Relaxed structures: P63/mmc C(0001) on P-3m1 MgCl2(0001)

9 cells of C(0001) on 4 of MgCl2(0001), with [2-1-10] along [11-20]; the film is strained by −1.9% and −1.9% in the plane and +0.1% along its normal. The learned potential PET-MAD placed the film on the substrate, for up to three pairs of terminations. DFT then relaxed up to 6 Å on each side of the interface, with the rest of the substrate held and the rest of the film rigid, and the same atoms of each slab alone.

The interface (C72Cl32Mg16), relaxed in r2SCAN+rVV10:
120
Lattice="7.2295 0 0 -3.6148 6.261 0 0 0 48" pbc="T T F"
Cl 1.804 1.04 6.953
Cl 5.419 1.04 6.953
Cl -0.004 4.17 6.953
Cl 3.611 4.17 6.953
Mg 1.801 3.126 8.331
Mg 5.416 3.126 8.331
Mg -0.007 6.256 8.331
Mg 3.608 6.256 8.331
Cl -0.005 2.082 9.696
Cl 3.61 2.082 9.696
Cl -1.812 5.213 9.696
Cl 1.802 5.213 9.696
Cl 1.807 1.044 12.789
Cl 5.422 1.044 12.789
Cl 0 4.174 12.789
Cl 3.615 4.174 12.789
Mg 0 0 14.155
Mg 3.615 0 14.155
Mg -1.807 3.13 14.155
Mg 1.807 3.13 14.155
Cl 0 2.087 15.521
Cl 3.615 2.087 15.521
Cl -1.807 5.218 15.521
Cl 1.807 5.218 15.521
Cl 1.807 1.044 18.634
Cl 5.422 1.044 18.634
Cl 0 4.174 18.634
Cl 3.615 4.174 18.634
Mg 0 0 20
Mg 3.615 0 20
Mg -1.807 3.13 20
Mg 1.807 3.13 20
Cl 0 2.087 21.366
Cl 3.615 2.087 21.366
Cl -1.807 5.218 21.366
Cl 1.807 5.218 21.366
Cl 1.808 1.041 24.471
Cl 5.423 1.043 24.472
Cl 0.001 4.171 24.475
Cl 3.618 4.171 24.472
Mg -1.806 3.129 25.848
Mg 1.81 3.127 25.843
Mg -3.614 6.258 25.842
Mg 0.001 6.26 25.844
Cl 0.004 2.082 27.216
Cl 3.615 2.084 27.219
Cl -1.807 5.22 27.217
Cl 1.809 5.215 27.215
C 0.317 0.177 30.585
C 2.728 0.177 30.593
C 5.137 0.176 30.602
C 1.523 0.872 30.584
C 3.933 0.873 30.602
C 6.341 0.873 30.594
C -0.887 2.264 30.6
C 1.523 2.263 30.593
C 3.933 2.264 30.606
C 0.318 2.959 30.6
C 2.728 2.959 30.602
C 5.138 2.96 30.605
C -2.093 4.351 30.6
C 0.319 4.35 30.605
C 2.727 4.35 30.602
C -0.887 5.046 30.6
C 1.523 5.046 30.607
C 3.932 5.047 30.593
C 0.352 0.182 33.985
C 2.761 0.182 33.985
C 5.171 0.181 33.986
C 0.352 1.573 33.986
C 2.761 1.573 33.986
C 5.171 1.573 33.986
C -0.854 2.268 33.986
C 1.556 2.27 33.985
C 3.966 2.269 33.986
C -0.853 3.659 33.986
C 1.557 3.661 33.986
C 3.966 3.66 33.986
C -2.058 4.354 33.986
C 0.352 4.357 33.986
C 2.762 4.356 33.986
C -2.059 5.746 33.985
C 0.351 5.748 33.986
C 2.762 5.747 33.986
C 0.323 0.199 37.325
C 2.733 0.199 37.325
C 5.143 0.199 37.325
C 1.528 0.894 37.325
C 3.938 0.894 37.325
C 6.348 0.894 37.325
C -0.882 2.285 37.325
C 1.528 2.285 37.325
C 3.938 2.285 37.325
C 0.323 2.981 37.325
C 2.733 2.981 37.325
C 5.143 2.981 37.325
C -2.087 4.372 37.325
C 0.323 4.372 37.325
C 2.733 4.372 37.325
C -0.882 5.068 37.325
C 1.528 5.068 37.325
C 3.938 5.068 37.325
C 0.308 0.193 40.855
C 2.718 0.193 40.855
C 5.128 0.193 40.855
C 0.308 1.585 40.855
C 2.718 1.585 40.855
C 5.128 1.585 40.855
C -0.897 2.28 40.855
C 1.513 2.28 40.855
C 3.923 2.28 40.855
C -0.897 3.671 40.855
C 1.513 3.671 40.855
C 3.923 3.671 40.855
C -2.102 4.367 40.855
C 0.308 4.367 40.855
C 2.718 4.367 40.855
C -2.102 5.758 40.855
C 0.308 5.758 40.855
C 2.718 5.758 40.855

The strained slab of P63/mmc C(0001) alone (C72), relaxed in r2SCAN+rVV10:
72
Lattice="7.2295 0 0 -3.6148 6.261 0 0 0 24" pbc="T T F"
C 0.313 0.165 6.792
C 2.723 0.165 6.791
C 5.133 0.165 6.792
C 1.518 0.86 6.792
C 3.928 0.86 6.792
C 6.338 0.86 6.791
C -0.892 2.252 6.791
C 1.518 2.252 6.792
C 3.928 2.252 6.792
C 0.313 2.947 6.792
C 2.723 2.947 6.791
C 5.132 2.947 6.792
C -2.097 4.339 6.792
C 0.313 4.339 6.792
C 2.723 4.338 6.792
C -0.892 5.034 6.791
C 1.518 5.034 6.791
C 3.928 5.034 6.791
C 0.35 0.178 10.268
C 2.76 0.179 10.269
C 5.17 0.178 10.268
C 0.351 1.57 10.268
C 2.76 1.57 10.268
C 5.17 1.57 10.268
C -0.854 2.265 10.268
C 1.555 2.265 10.268
C 3.965 2.265 10.268
C -0.854 3.657 10.268
C 1.556 3.657 10.268
C 3.966 3.657 10.268
C -2.059 4.353 10.268
C 0.351 4.353 10.268
C 2.76 4.352 10.268
C -2.059 5.744 10.268
C 0.351 5.744 10.268
C 2.76 5.744 10.268
C 0.373 0.18 13.738
C 2.783 0.18 13.738
C 5.192 0.18 13.738
C 1.578 0.875 13.738
C 3.987 0.875 13.738
C 6.397 0.875 13.738
C -0.832 2.267 13.738
C 1.578 2.267 13.738
C 3.987 2.267 13.738
C 0.373 2.962 13.738
C 2.782 2.962 13.738
C 5.192 2.962 13.738
C -2.037 4.354 13.738
C 0.373 4.354 13.738
C 2.783 4.354 13.738
C -0.832 5.049 13.738
C 1.578 5.049 13.738
C 3.987 5.049 13.738
C 0.358 0.174 17.269
C 2.768 0.174 17.269
C 5.178 0.174 17.269
C 0.358 1.566 17.268
C 2.768 1.566 17.268
C 5.178 1.566 17.268
C -0.847 2.261 17.269
C 1.563 2.261 17.269
C 3.973 2.261 17.269
C -0.847 3.653 17.268
C 1.563 3.653 17.268
C 3.973 3.653 17.268
C -2.052 4.348 17.269
C 0.358 4.348 17.269
C 2.768 4.348 17.269
C -2.052 5.74 17.268
C 0.358 5.74 17.268
C 2.768 5.74 17.268
